Relaxed point defects in ThMg2S4 (Pnma)

Each is one defect in a periodic cell, named by the atoms that it adds and removes. Nearby atoms may have rearranged, and its site needn't be the most stable one. Unless it was free, the lattice is the bulk crystal's, which may come from another functional.

One S vacancy (Mg24S47Th12, charge +2), loosely relaxed in r2SCAN:
83
Lattice="11.3416 0 0 0 11.5509 0 0 0 13.1974" pbc="T T T"
S 7.096 0.965 0.38
S 7.096 4.849 0.514
S 7.096 8.629 0.515
S 10.247 0.964 1.005
S 10.255 4.812 0.983
S 10.253 8.664 0.983
Mg 4.762 0.962 1.373
Mg 4.762 4.828 1.447
Mg 4.762 8.647 1.448
Mg 0.689 2.892 1.497
Mg 0.716 6.739 1.485
Mg 0.688 10.586 1.497
Th 8.416 2.898 2.166
Th 8.467 6.735 2.189
Th 8.417 10.586 2.166
S 2.374 0.963 2.332
S 2.381 4.813 2.34
S 2.38 8.665 2.339
S 5.378 2.879 2.841
S 5.38 10.596 2.84
S 5.345 6.737 2.902
S 11.034 2.908 3.729
S 11.033 6.739 3.729
S 11.034 10.568 3.729
S 8.056 0.964 4.258
S 8.051 4.806 4.27
S 8.052 8.671 4.267
Th 2.75 2.895 4.433
Th 2.749 10.581 4.433
Th 2.788 6.74 4.467
Mg 10.482 0.963 5.115
Mg 6.373 2.883 5.136
Mg 6.389 6.738 5.128
Mg 6.374 10.593 5.135
Mg 10.457 4.834 5.19
Mg 10.456 8.644 5.193
S 4.609 0.961 5.529
S 4.632 4.78 5.635
S 4.632 8.695 5.634
S 1.453 0.964 6.123
S 1.468 4.824 6.118
S 1.468 8.656 6.118
S 9.94 2.954 7.01
S 9.941 10.527 7.014
S 9.894 6.74 7.099
S 6.726 6.741 7.602
S 6.724 2.761 7.695
S 6.728 10.719 7.691
Mg 4.834 0.965 7.935
Mg 0.958 2.908 7.963
Mg 0.899 6.74 8.018
Mg 0.96 10.574 7.963
Mg 4.949 4.83 8.096
Mg 4.948 8.653 8.095
Th 8.81 0.969 8.543
Th 8.566 4.809 8.726
Th 8.563 8.669 8.724
S 3.345 2.815 9.006
S 3.293 6.739 8.978
S 3.349 10.667 9.006
S 0.267 0.965 9.441
S 0.33 4.787 9.467
S 0.335 8.694 9.466
S 5.996 4.802 10.336
S 5.991 8.68 10.335
S 8.873 2.806 10.777
S 8.958 6.742 10.82
S 8.87 10.674 10.774
Th 2.659 0.965 11.106
Th 2.918 4.813 11.07
Th 2.919 8.664 11.07
Mg 10.485 0.964 11.723
Mg 10.623 4.852 11.708
Mg 10.625 8.623 11.708
Mg 6.573 6.741 11.79
Mg 6.671 3.087 11.985
Mg 6.669 10.392 11.987
S 0.994 2.916 12.224
S 1.067 6.739 12.211
S 0.993 10.563 12.223
S 4.262 2.781 12.579
S 4.26 10.698 12.579
S 4.229 6.74 12.716

One Mg vacancy (Mg23S48Th12, charge -2), relaxed in r2SCAN:
83
Lattice="11.3416 0 0 0 11.5509 0 0 0 13.1974" pbc="T T T"
S 7.106 0.965 0.486
S 7.122 4.819 0.496
S 7.124 8.658 0.498
S 10.264 0.964 0.949
S 10.278 4.812 0.986
S 10.276 8.665 0.988
Mg 4.746 0.962 1.386
Mg 4.762 4.818 1.391
Mg 4.762 8.659 1.391
Mg 0.707 2.875 1.486
Mg 0.705 6.739 1.499
Mg 0.707 10.603 1.487
Th 8.418 2.891 2.141
Th 8.424 6.733 2.143
Th 8.418 10.594 2.14
S 2.371 0.963 2.361
S 2.376 4.808 2.374
S 2.375 8.67 2.373
S 5.366 2.899 2.846
S 5.367 10.576 2.846
S 5.349 6.738 2.868
S 10.986 2.876 3.722
S 11.012 6.738 3.739
S 10.986 10.601 3.723
S 8.036 4.815 4.24
S 8.037 8.662 4.236
S 8.027 0.964 4.255
Th 2.797 2.856 4.49
Th 2.745 6.739 4.468
Th 2.797 10.62 4.491
Mg 6.337 2.858 5.129
Mg 6.368 6.739 5.126
Mg 6.339 10.618 5.129
Mg 10.418 0.963 5.229
Mg 10.421 4.792 5.199
Mg 10.421 8.685 5.2
S 4.572 0.961 5.56
S 4.594 4.831 5.621
S 4.594 8.644 5.622
S 1.429 0.964 6.101
S 1.429 4.807 6.111
S 1.429 8.672 6.11
S 9.915 6.739 7.046
S 9.916 2.848 7.099
S 9.916 10.63 7.099
S 6.759 3.033 7.564
S 6.744 6.741 7.592
S 6.759 10.451 7.565
Mg 0.923 2.903 8.028
Mg 0.913 6.74 8.007
Mg 0.921 10.576 8.029
Mg 4.977 4.785 8.126
Mg 4.977 8.695 8.126
Th 8.322 0.967 8.687
Th 8.616 4.807 8.723
Th 8.616 8.672 8.722
S 3.28 3.029 8.994
S 3.29 6.74 8.987
S 3.278 10.449 8.993
S 0.463 0.965 9.471
S 0.272 4.832 9.455
S 0.269 8.647 9.455
S 5.949 0.966 10.259
S 6.014 4.831 10.372
S 6.015 8.651 10.373
S 8.964 2.855 10.811
S 8.964 10.625 10.81
Th 3.042 0.959 10.878
S 8.976 6.74 10.863
Th 2.912 4.808 11.088
Th 2.913 8.674 11.087
Mg 10.682 0.964 11.646
Mg 6.575 2.844 11.746
Mg 10.636 4.794 11.709
Mg 10.636 8.684 11.71
Mg 6.575 10.638 11.747
Mg 6.601 6.74 11.812
S 1.084 2.897 12.218
S 1.057 6.741 12.23
S 1.082 10.581 12.219
S 4.252 2.879 12.713
S 4.252 10.599 12.715
S 4.246 6.74 12.754

One Th vacancy (Mg24S48Th11, charge -4), loosely relaxed in r2SCAN:
83
Lattice="11.3416 0 0 0 11.5509 0 0 0 13.1974" pbc="T T T"
S 7.107 0.963 0.521
S 7.114 4.822 0.517
S 7.115 8.655 0.518
S 10.278 0.963 0.885
S 10.291 4.839 0.995
S 10.29 8.636 0.995
Mg 4.751 0.961 1.388
Mg 4.747 4.81 1.385
Mg 4.747 8.665 1.385
Mg 0.707 2.865 1.456
Mg 0.693 6.738 1.502
Mg 0.707 10.611 1.456
Th 8.469 2.897 2.11
Th 8.423 6.736 2.136
Th 8.47 10.584 2.11
S 2.373 0.962 2.349
S 2.358 4.81 2.353
S 2.357 8.667 2.352
S 5.316 2.886 2.871
S 5.334 6.737 2.857
S 5.316 10.587 2.873
S 11.012 2.855 3.697
S 11.01 10.618 3.697
S 11.001 6.737 3.76
S 8.032 0.962 4.196
S 8.038 4.81 4.208
S 8.038 8.665 4.206
Th 2.748 2.888 4.471
Th 2.745 6.74 4.452
Th 2.749 10.586 4.473
Mg 6.367 2.898 5.104
Mg 6.363 6.739 5.125
Mg 6.368 10.578 5.107
Mg 10.422 4.779 5.249
Mg 10.422 8.694 5.249
Mg 10.347 0.962 5.343
S 4.594 0.962 5.632
S 4.578 4.842 5.569
S 4.578 8.635 5.571
S 1.436 0.963 6.077
S 1.462 4.826 6.088
S 1.462 8.651 6.09
S 9.962 2.982 6.968
S 9.96 10.492 6.966
S 9.906 6.738 7.104
S 6.692 3.023 7.505
S 6.691 10.459 7.508
S 6.756 6.74 7.571
Mg 0.874 2.89 8.03
Mg 0.89 6.738 8.009
Mg 0.872 10.585 8.031
Mg 5.345 0.967 8.095
Mg 5.015 4.817 8.071
Mg 5.014 8.664 8.072
Th 8.621 4.653 8.719
Th 8.617 8.826 8.718
S 3.307 2.949 8.94
S 3.294 6.739 8.932
S 3.306 10.525 8.941
S 0.549 0.963 9.503
S 0.356 4.824 9.481
S 0.355 8.651 9.481
S 5.943 4.825 10.368
S 5.944 8.653 10.368
S 5.746 0.963 10.466
S 8.961 6.738 10.807
Th 2.948 0.958 11.032
S 8.972 2.997 10.972
Th 2.936 4.808 11.049
Th 2.934 8.67 11.049
S 8.969 10.48 10.973
Mg 10.419 0.962 11.448
Mg 6.59 2.881 11.748
Mg 10.586 4.811 11.695
Mg 10.583 8.664 11.694
Mg 6.613 6.739 11.769
Mg 6.589 10.595 11.75
S 1.093 2.926 12.214
S 1.075 6.738 12.235
S 1.092 10.55 12.215
S 4.255 6.738 12.74
S 4.251 2.929 12.778
S 4.251 10.546 12.779

One Th vacancy (Mg24S48Th11, charge -3, atomic moments summing to 0.7 μB), loosely relaxed in r2SCAN:
83
Lattice="11.3416 0 0 0 11.5509 0 0 0 13.1974" pbc="T T T"
S 7.101 0.966 0.511
S 7.107 4.816 0.509
S 7.111 8.658 0.515
S 10.28 0.965 0.88
S 10.287 4.839 0.993
S 10.283 8.636 0.997
Mg 4.749 0.964 1.399
Mg 4.744 4.812 1.395
Mg 4.744 8.669 1.394
Mg 0.711 2.865 1.457
Mg 0.693 6.738 1.5
Mg 0.707 10.61 1.456
Th 8.469 2.895 2.111
Th 8.418 6.724 2.138
Th 8.47 10.6 2.11
S 2.372 0.961 2.354
S 2.358 4.814 2.36
S 2.357 8.668 2.356
S 5.319 2.888 2.875
S 5.337 6.74 2.858
S 5.322 10.589 2.874
S 11.013 2.857 3.697
S 11.011 10.619 3.697
S 11.005 6.741 3.763
S 8.03 0.967 4.194
S 8.035 4.809 4.208
S 8.036 8.667 4.199
Th 2.751 2.887 4.471
Th 2.742 6.745 4.455
Th 2.752 10.583 4.472
Mg 6.368 2.895 5.111
Mg 6.362 6.737 5.127
Mg 6.371 10.58 5.108
Mg 10.417 4.781 5.24
Mg 10.415 8.705 5.248
Mg 10.345 0.964 5.331
S 4.591 0.96 5.635
S 4.574 4.841 5.577
S 4.576 8.634 5.579
S 1.435 0.961 6.084
S 1.458 4.823 6.095
S 1.457 8.655 6.099
S 9.948 2.981 6.969
S 9.946 10.514 6.977
S 9.905 6.747 7.109
S 6.713 3.002 7.518
S 6.707 10.465 7.516
S 6.765 6.732 7.578
Mg 0.88 2.884 8.016
Mg 0.903 6.738 8.003
Mg 0.882 10.59 8.018
Mg 5.36 0.958 8.083
Mg 5.021 4.805 8.067
Mg 5.018 8.661 8.07
Th 8.623 4.649 8.721
Th 8.622 8.83 8.72
S 3.312 2.945 8.94
S 3.302 6.735 8.94
S 3.313 10.525 8.943
S 0.528 0.964 9.498
S 0.346 4.818 9.466
S 0.347 8.658 9.471
S 5.934 4.818 10.374
S 5.941 8.657 10.373
S 5.773 0.963 10.452
S 8.96 6.734 10.811
Th 2.946 0.961 11.019
S 8.976 2.987 10.961
S 8.975 10.478 10.968
Th 2.934 4.803 11.051
Th 2.936 8.672 11.052
Mg 10.397 0.958 11.448
Mg 10.58 4.813 11.694
Mg 10.58 8.657 11.697
Mg 6.6 2.878 11.76
Mg 6.609 6.739 11.779
Mg 6.597 10.598 11.76
S 1.108 2.926 12.206
S 1.079 6.736 12.22
S 1.107 10.544 12.207
S 4.244 6.742 12.742
S 4.234 2.926 12.772
S 4.237 10.56 12.773

One interstitial S atom (Mg24S49Th12, charge -2), loosely relaxed in r2SCAN:
85
Lattice="11.3416 0 0 0 11.5509 0 0 0 13.1974" pbc="T T T"
S 7.072 8.662 0.207
S 7.075 1.03 0.407
S 7.076 4.743 0.407
S 10.343 8.662 0.815
S 10.322 1.009 0.91
S 10.316 4.765 0.911
Mg 4.752 0.948 1.402
Mg 4.752 4.824 1.403
Mg 4.805 8.661 1.394
Mg 0.73 2.888 1.477
Mg 0.729 6.753 1.455
Mg 0.734 10.569 1.455
Th 8.454 6.735 1.804
Th 8.459 10.597 1.801
Th 8.439 2.882 2.146
S 2.366 0.969 2.33
S 2.366 4.807 2.327
S 2.387 8.66 2.32
S 5.35 2.885 2.834
S 5.319 6.733 2.87
S 5.313 10.589 2.87
S 8.077 8.667 3.388
S 11.002 2.886 3.715
S 11.05 6.728 3.698
S 11.053 10.596 3.698
S 8.054 0.917 4.144
S 8.053 4.854 4.14
Th 2.736 6.732 4.448
Th 2.737 10.584 4.446
Th 2.772 2.893 4.453
Mg 6.383 2.885 5.065
Mg 6.5 6.787 5.134
Mg 10.339 8.663 5.077
Mg 6.503 10.53 5.127
Mg 10.404 0.945 5.183
Mg 10.403 4.828 5.183
S 4.589 0.977 5.579
S 4.593 4.795 5.58
S 4.564 8.659 5.596
S 8.004 8.66 5.964
S 1.433 0.979 6.09
S 1.431 4.795 6.091
S 1.367 8.662 6.082
S 9.893 2.885 7.088
S 9.964 6.543 7.178
S 9.964 10.781 7.18
S 6.714 2.888 7.539
S 6.642 6.523 7.667
S 6.643 10.803 7.662
Mg 0.911 2.886 7.974
Mg 0.937 6.695 8.013
Mg 4.925 8.663 8.024
Mg 0.938 10.629 8.01
Mg 4.945 1.034 8.079
Mg 4.945 4.739 8.082
Th 8.564 8.657 8.613
Th 8.527 0.971 8.739
Th 8.529 4.806 8.738
S 3.305 2.886 8.908
S 3.3 6.739 8.937
S 3.3 10.587 8.936
S 0.339 8.663 9.404
S 0.438 0.997 9.493
S 0.437 4.775 9.494
S 5.972 8.664 10.211
S 5.915 1.015 10.375
S 5.914 4.756 10.377
S 8.965 6.714 10.828
S 8.967 10.609 10.823
S 8.96 2.887 10.86
Th 2.922 8.66 11.032
Th 2.942 0.972 11.057
Th 2.942 4.802 11.056
Mg 10.636 8.661 11.594
Mg 10.651 0.989 11.65
Mg 10.652 4.785 11.652
Mg 6.544 6.754 11.679
Mg 6.545 10.571 11.679
Mg 6.551 2.885 11.836
S 1.09 2.888 12.212
S 1.089 6.734 12.175
S 1.088 10.592 12.175
S 4.236 6.753 12.693
S 4.236 10.571 12.692
S 4.195 2.886 12.759

One interstitial S atom (Mg24S49Th12, charge -1, atomic moments summing to 0.6 μB), loosely relaxed in r2SCAN:
85
Lattice="11.3416 0 0 0 11.5509 0 0 0 13.1974" pbc="T T T"
S 7.107 8.667 0.316
S 7.099 1.023 0.405
S 7.107 4.771 0.414
S 10.339 8.667 0.839
S 10.326 1.004 0.912
S 10.323 4.789 0.917
Mg 4.783 0.944 1.412
Mg 4.788 4.84 1.41
Mg 0.749 6.755 1.44
Mg 4.805 8.663 1.401
Mg 0.758 10.576 1.433
Mg 0.755 2.895 1.45
Th 8.469 6.719 1.9
Th 8.475 10.634 1.865
Th 8.45 2.897 2.124
S 2.399 0.972 2.318
S 2.4 4.813 2.329
S 2.403 8.657 2.318
S 5.375 2.891 2.844
S 5.404 6.756 2.868
S 5.381 10.571 2.865
S 11.036 2.891 3.69
S 11.106 6.726 3.702
S 8.342 8.709 3.653
S 11.141 10.606 3.698
S 8.077 0.924 4.156
S 8.075 4.837 4.171
Th 2.758 2.88 4.431
Th 2.705 10.584 4.449
Th 2.7 6.745 4.455
Mg 10.437 0.958 5.146
Mg 6.396 2.858 5.075
Mg 6.346 6.556 5.15
Mg 10.458 8.67 5.137
Mg 6.362 10.658 5.143
Mg 10.431 4.815 5.16
S 4.587 0.978 5.6
S 4.577 4.78 5.613
S 4.471 8.662 5.603
S 7.654 8.569 5.779
S 1.435 0.986 6.1
S 1.433 4.789 6.096
S 1.373 8.659 6.125
S 9.888 2.883 7.041
S 9.921 10.667 7.047
S 9.936 6.632 7.081
S 6.722 2.89 7.548
S 6.657 6.577 7.705
S 6.655 10.759 7.669
Mg 0.891 2.886 7.966
Mg 0.917 6.713 8.002
Mg 4.898 8.677 8.041
Mg 0.907 10.607 7.987
Mg 4.937 1.032 8.096
Mg 4.936 4.736 8.107
Th 8.548 8.666 8.563
Th 8.567 0.964 8.706
Th 8.571 4.799 8.715
S 3.275 2.888 8.925
S 3.29 6.728 8.942
S 3.283 10.6 8.938
S 0.35 0.977 9.439
S 0.318 8.663 9.399
S 0.362 4.79 9.453
S 5.954 8.667 10.251
S 5.92 1.013 10.369
S 5.918 4.767 10.376
S 8.953 2.883 10.822
S 8.951 6.744 10.775
S 8.95 10.585 10.777
Th 2.929 8.668 11.032
Th 2.946 0.966 11.062
Th 2.943 4.809 11.065
Mg 10.645 0.974 11.642
Mg 10.643 4.805 11.65
Mg 10.619 8.662 11.594
Mg 6.554 6.752 11.702
Mg 6.55 10.581 11.696
Mg 6.557 2.891 11.825
S 1.077 2.887 12.179
S 1.082 6.736 12.162
S 1.082 10.596 12.159
S 4.241 6.757 12.713
S 4.242 10.576 12.712
S 4.203 2.89 12.759

One interstitial Mg atom (Mg25S48Th12, charge +2), relaxed in r2SCAN:
85
Lattice="11.3416 0 0 0 11.5509 0 0 0 13.1974" pbc="T T T"
S 7.089 0.97 0.445
S 7.09 4.804 0.445
S 7.12 8.663 0.426
S 10.203 1.034 0.924
S 10.203 4.739 0.924
S 10.218 8.661 0.961
Mg 4.811 8.662 1.335
Mg 4.772 0.98 1.378
Mg 4.772 4.793 1.378
Mg 0.736 6.261 1.378
Mg 0.737 11.065 1.379
Mg 0.677 2.888 1.494
Th 8.33 6.713 2.088
Th 8.33 10.614 2.087
Th 8.354 2.885 2.15
S 2.427 1.009 2.379
S 2.427 4.765 2.38
S 2.466 8.663 2.37
S 5.378 2.886 2.862
S 5.375 6.742 2.853
Mg 0.193 8.662 2.949
S 5.375 10.581 2.853
S 11.023 2.887 3.743
S 10.957 6.589 3.689
S 10.957 10.734 3.69
S 8.049 0.953 4.248
S 8.049 4.82 4.247
S 8.063 8.663 4.218
Th 2.744 2.885 4.52
Th 2.884 6.71 4.499
Th 2.885 10.616 4.499
Mg 6.398 2.887 5.115
Mg 6.433 6.727 5.119
Mg 6.433 10.598 5.119
Mg 10.401 1.047 5.285
Mg 10.401 4.727 5.285
Mg 10.232 8.663 5.506
S 4.64 0.972 5.619
S 4.639 4.8 5.619
S 4.633 8.661 5.628
S 1.387 8.662 5.949
S 1.447 0.936 6.111
S 1.448 4.839 6.111
S 9.913 2.887 7.099
S 9.909 6.732 7.104
S 9.91 10.592 7.104
S 6.744 2.89 7.585
S 6.742 6.745 7.589
S 6.741 10.584 7.589
Mg 0.923 2.888 8.021
Mg 0.924 6.723 8.016
Mg 0.924 10.604 8.016
Mg 4.966 0.96 8.093
Mg 4.966 4.816 8.093
Mg 4.969 8.663 8.101
Th 8.561 0.963 8.754
Th 8.561 4.813 8.755
Th 8.549 8.663 8.799
S 3.309 2.888 8.939
S 3.307 6.742 8.941
S 3.307 10.584 8.942
S 0.352 8.664 9.442
S 0.334 0.968 9.452
S 0.334 4.808 9.451
S 5.99 0.965 10.325
S 5.99 4.812 10.325
S 5.988 8.664 10.339
S 8.959 2.887 10.832
S 8.973 6.737 10.854
S 8.973 10.59 10.854
Th 2.923 0.966 11.047
Th 2.923 4.809 11.047
Th 2.925 8.661 11.058
Mg 10.635 0.994 11.666
Mg 10.636 4.779 11.666
Mg 10.675 8.663 11.679
Mg 6.567 2.888 11.772
Mg 6.566 6.727 11.768
Mg 6.565 10.601 11.768
S 1.072 2.888 12.221
S 1.053 6.727 12.199
S 1.053 10.599 12.199
S 4.23 2.887 12.706
S 4.225 6.738 12.719
S 4.225 10.588 12.718

One interstitial Th atom (Mg24S48Th13, charge +4), relaxed in r2SCAN:
85
Lattice="11.3416 0 0 0 11.5509 0 0 0 13.1974" pbc="T T T"
S 7.127 1.033 0.646
S 7.134 4.812 0.578
S 7.121 8.589 0.649
S 10.275 0.96 1.051
S 10.304 4.812 1.055
S 10.273 8.665 1.05
Mg 4.792 4.811 1.516
Mg 0.753 10.589 1.516
Mg 4.707 1.028 1.565
Mg 0.745 2.895 1.554
Mg 0.745 6.729 1.553
Mg 4.706 8.594 1.566
Th 8.518 2.92 2.284
Th 8.521 6.705 2.283
S 2.358 0.963 2.42
S 2.398 4.812 2.394
S 2.357 8.661 2.42
Th 8.613 10.59 2.398
S 5.338 10.586 2.89
S 5.379 2.907 2.955
S 5.377 6.713 2.957
S 11.061 2.896 3.78
S 11.061 6.727 3.78
S 11.1 10.587 3.789
S 8.085 0.972 4.342
S 8.081 4.812 4.344
S 8.085 8.652 4.341
Th 2.778 2.894 4.509
Th 2.777 6.727 4.509
Th 2.773 10.588 4.528
Mg 6.357 10.587 5.097
Mg 10.514 0.983 5.219
Mg 6.409 2.927 5.166
Mg 10.487 4.812 5.231
Mg 6.409 6.696 5.166
Mg 10.514 8.641 5.219
S 4.662 0.96 5.667
S 4.625 4.809 5.722
S 4.662 8.66 5.667
S 1.496 0.979 6.185
S 1.47 4.812 6.175
S 1.496 8.645 6.185
S 9.932 2.919 7.042
S 9.933 6.707 7.042
S 10.002 10.587 7.015
S 7.009 10.592 7.471
S 6.829 2.963 7.624
S 6.828 6.665 7.622
Mg 4.829 1.642 7.971
Mg 0.882 2.942 8.014
Mg 0.883 6.682 8.015
Mg 4.826 7.983 7.971
Mg 0.886 10.588 7.976
Mg 4.99 4.812 8.179
Th 8.774 1.002 8.628
Th 8.772 8.625 8.628
Th 8.684 4.814 8.811
S 3.114 10.586 9.038
S 3.184 2.993 9.072
S 3.184 6.63 9.072
Mg 5.419 10.588 9.119
S 0.278 0.987 9.485
S 0.202 4.812 9.517
S 0.278 8.638 9.484
S 5.867 1.021 10.29
S 5.871 8.602 10.287
S 5.948 4.814 10.421
S 9.046 10.588 10.722
S 8.908 2.834 10.888
S 8.908 6.791 10.889
Th 2.74 0.993 11.135
Th 2.739 8.63 11.135
Th 2.961 4.811 11.257
Mg 10.589 1.053 11.773
Mg 10.587 4.812 11.783
Mg 10.589 8.571 11.771
Mg 6.604 3.02 11.952
Mg 6.604 6.606 11.953
Th 6.66 10.586 12.106
S 0.942 10.587 12.221
S 1.028 2.909 12.272
S 1.028 6.713 12.272
S 4.24 2.82 12.791
S 4.238 6.804 12.791
S 4.032 10.588 12.803

One interstitial Th atom (Mg24S48Th13, charge +3, atomic moments summing to 0.5 μB), loosely relaxed in r2SCAN:
85
Lattice="11.3416 0 0 0 11.5509 0 0 0 13.1974" pbc="T T T"
S 7.098 1.119 0.631
S 7.124 4.812 0.593
S 7.093 8.504 0.635
S 10.269 0.961 1.016
S 10.301 4.812 1.044
S 10.268 8.663 1.015
Mg 0.715 2.887 1.545
Mg 4.78 4.811 1.515
Mg 0.716 6.737 1.545
Mg 0.692 10.588 1.514
Mg 4.706 1.038 1.555
Mg 4.704 8.584 1.557
Th 8.511 2.894 2.286
Th 8.514 6.733 2.286
Th 8.489 10.589 2.337
S 2.354 0.956 2.409
S 2.38 4.811 2.393
S 2.353 8.667 2.411
S 5.37 10.586 2.866
S 5.337 2.913 2.972
S 5.335 6.708 2.973
S 11.062 2.893 3.785
S 11.063 6.731 3.786
S 11.072 10.588 3.779
S 8.071 4.812 4.347
S 8.07 0.977 4.363
S 8.07 8.646 4.362
Th 2.774 2.892 4.5
Th 2.773 6.729 4.5
Th 2.741 10.588 4.516
Mg 6.366 10.586 5.102
Mg 10.494 0.969 5.204
Mg 6.415 2.921 5.16
Mg 10.475 4.812 5.228
Mg 6.416 6.702 5.159
Mg 10.494 8.656 5.204
S 4.646 0.95 5.663
S 4.618 4.809 5.726
S 4.646 8.67 5.663
S 1.48 0.974 6.181
S 1.462 4.812 6.173
S 1.48 8.651 6.18
S 9.989 10.588 7.028
S 9.935 2.917 7.053
S 9.935 6.707 7.055
S 6.968 10.592 7.501
S 6.825 2.959 7.622
S 6.825 6.667 7.62
Mg 4.853 1.597 7.982
Mg 0.893 2.939 8.01
Mg 0.893 6.685 8.011
Mg 4.852 8.028 7.982
Mg 0.891 10.588 7.979
Mg 4.996 4.812 8.179
Th 8.765 1 8.634
Th 8.762 8.627 8.632
Th 8.682 4.813 8.811
S 3.145 10.587 9.035
S 3.204 2.98 9.059
S 3.204 6.643 9.059
Mg 5.45 10.589 9.227
S 0.298 0.987 9.481
S 0.222 4.812 9.515
S 0.298 8.638 9.48
S 5.905 1.046 10.32
S 5.911 8.579 10.315
S 5.962 4.814 10.425
S 9.085 10.587 10.704
S 8.923 2.842 10.881
S 8.923 6.782 10.881
Th 2.768 0.994 11.141
Th 2.767 8.628 11.141
Th 2.958 4.811 11.237
Mg 10.611 1.055 11.766
Mg 10.597 4.811 11.782
Mg 10.61 8.568 11.764
Mg 6.617 3.02 11.979
Mg 6.617 6.605 11.98
S 0.977 10.587 12.219
Th 6.753 10.586 12.175
S 1.04 2.911 12.264
S 1.039 6.713 12.263
S 4.231 2.837 12.788
S 4.23 6.787 12.787
S 4.076 10.587 12.789

S in place of one Mg atom (Mg23S49Th12, charge +2), loosely relaxed in r2SCAN:
84
Lattice="11.3416 0 0 0 11.5509 0 0 0 13.1974" pbc="T T T"
S 7.123 4.76 0.516
S 7.12 8.709 0.516
S 7.043 0.965 0.7
S 10.165 0.958 0.928
S 10.31 4.83 0.989
S 10.314 8.645 0.991
Mg 4.703 4.872 1.23
Mg 4.703 8.605 1.234
Mg 0.785 2.944 1.477
Mg 0.726 6.736 1.5
Mg 0.791 10.53 1.477
S 5.099 0.962 1.663
Th 8.4 6.74 2.111
Th 8.582 2.941 2.217
Th 8.573 10.531 2.216
S 2.35 0.963 2.443
S 2.409 4.782 2.377
S 2.408 8.687 2.378
S 5.35 2.706 2.803
S 5.336 6.735 2.812
S 5.346 10.765 2.806
S 11.034 2.882 3.74
S 10.99 6.734 3.735
S 11.037 10.589 3.74
S 7.998 4.796 4.238
S 7.999 8.675 4.24
S 8.051 0.96 4.27
Th 2.759 6.737 4.445
Th 2.627 2.873 4.547
Th 2.634 10.597 4.544
Mg 6.369 6.735 5.069
Mg 6.419 2.793 5.197
Mg 10.411 4.832 5.229
Mg 10.411 8.637 5.228
Mg 6.417 10.679 5.195
Mg 10.403 0.961 5.257
S 4.626 4.716 5.492
S 4.628 8.753 5.492
S 4.569 0.962 5.623
S 1.433 4.844 6.133
S 1.432 8.632 6.134
S 1.388 0.958 6.196
S 9.886 2.899 7.064
S 9.877 6.735 7.07
S 9.889 10.573 7.062
S 6.705 6.736 7.507
S 6.724 2.861 7.622
S 6.724 10.616 7.621
Mg 0.874 2.891 8.049
Mg 4.952 4.805 8.02
Mg 0.878 6.737 8.007
Mg 4.952 8.67 8.021
Mg 4.962 0.962 8.13
Mg 0.875 10.582 8.052
Th 8.57 4.82 8.722
Th 8.568 8.653 8.721
Th 8.626 0.961 8.75
S 3.285 2.865 8.94
S 3.29 6.738 8.87
S 3.287 10.608 8.941
S 0.279 0.962 9.453
S 0.303 4.818 9.467
S 0.302 8.655 9.468
S 6.005 4.866 10.256
S 6.006 8.609 10.255
S 5.986 0.961 10.402
S 8.946 2.896 10.864
S 8.973 6.736 10.854
S 8.946 10.577 10.864
Th 2.879 4.817 10.998
Th 2.872 8.658 10.999
Th 2.976 0.957 11.12
Mg 10.664 0.962 11.679
Mg 6.535 2.989 11.706
Mg 10.635 4.809 11.705
Mg 10.632 8.662 11.705
Mg 6.537 10.486 11.708
Mg 6.595 6.737 11.756
S 1.063 2.862 12.221
S 1.068 6.737 12.225
S 1.061 10.611 12.221
S 4.233 2.982 12.675
S 4.25 6.74 12.663
S 4.233 10.485 12.671

S in place of one Mg atom (Mg23S49Th12, charge -2), relaxed in r2SCAN:
84
Lattice="11.3416 0 0 0 11.5509 0 0 0 13.1974" pbc="T T T"
S 7.138 0.965 0.536
S 7.145 4.823 0.495
S 7.143 8.664 0.5
S 10.288 0.962 0.94
S 10.296 4.816 0.975
S 10.292 8.662 0.977
Mg 4.767 0.974 1.4
Mg 4.78 4.819 1.395
Mg 4.793 8.663 1.417
Mg 0.713 2.872 1.468
Mg 0.711 6.74 1.495
Mg 0.71 10.607 1.469
Th 8.446 6.743 2.141
Th 8.438 2.887 2.152
Th 8.442 10.595 2.156
S 2.372 0.968 2.325
S 2.382 4.818 2.352
S 2.385 8.667 2.35
S 5.391 2.926 2.836
S 5.365 6.736 2.868
S 5.385 10.57 2.852
S 10.987 2.886 3.707
S 11.007 6.733 3.726
S 10.985 10.601 3.707
S 8.045 4.82 4.245
S 8.037 8.659 4.244
S 8.026 0.968 4.261
Th 2.8 10.62 4.447
Th 2.797 2.868 4.458
Th 2.755 6.741 4.463
Mg 6.349 2.898 5.131
Mg 6.37 6.738 5.118
Mg 6.349 10.6 5.15
Mg 10.402 0.975 5.209
Mg 10.424 4.794 5.205
Mg 10.416 8.676 5.182
S 4.583 0.985 5.397
S 4.599 4.843 5.627
S 4.595 8.641 5.624
S 1.413 0.967 6.039
S 1.432 4.815 6.098
S 1.419 8.67 6.073
S 9.918 6.733 7.033
S 9.917 2.842 7.1
S 9.862 10.635 7.057
S 6.75 3.013 7.584
S 6.765 6.725 7.584
S 6.729 10.442 7.605
Mg 0.917 2.903 8.025
Mg 0.916 6.739 8.002
Mg 0.81 10.573 7.965
Mg 5.003 4.82 8.136
Mg 5.041 8.556 8.123
S 3.731 0.552 8.378
Th 8.311 0.961 8.724
Th 8.638 4.804 8.734
Th 8.644 8.667 8.728
S 3.162 10.19 8.843
S 3.263 3.193 8.98
S 3.286 6.768 9.026
S 0.256 4.841 9.446
S 0.236 8.645 9.424
S 0.464 0.946 9.464
S 6.084 0.984 10.413
S 6.04 4.843 10.386
S 6.005 8.664 10.399
S 9.001 2.874 10.829
S 8.999 10.601 10.827
Th 3.056 0.962 10.883
S 8.99 6.745 10.868
Th 2.939 4.805 11.114
Th 2.983 8.639 11.2
Mg 10.692 0.962 11.643
Mg 10.646 4.785 11.702
Mg 10.663 8.688 11.698
Mg 6.628 2.906 11.817
Mg 6.633 6.75 11.816
Mg 6.637 10.606 11.816
S 1.099 2.9 12.206
S 1.081 6.753 12.23
S 1.114 10.56 12.211
S 4.271 2.88 12.733
S 4.286 10.601 12.744
S 4.284 6.731 12.796
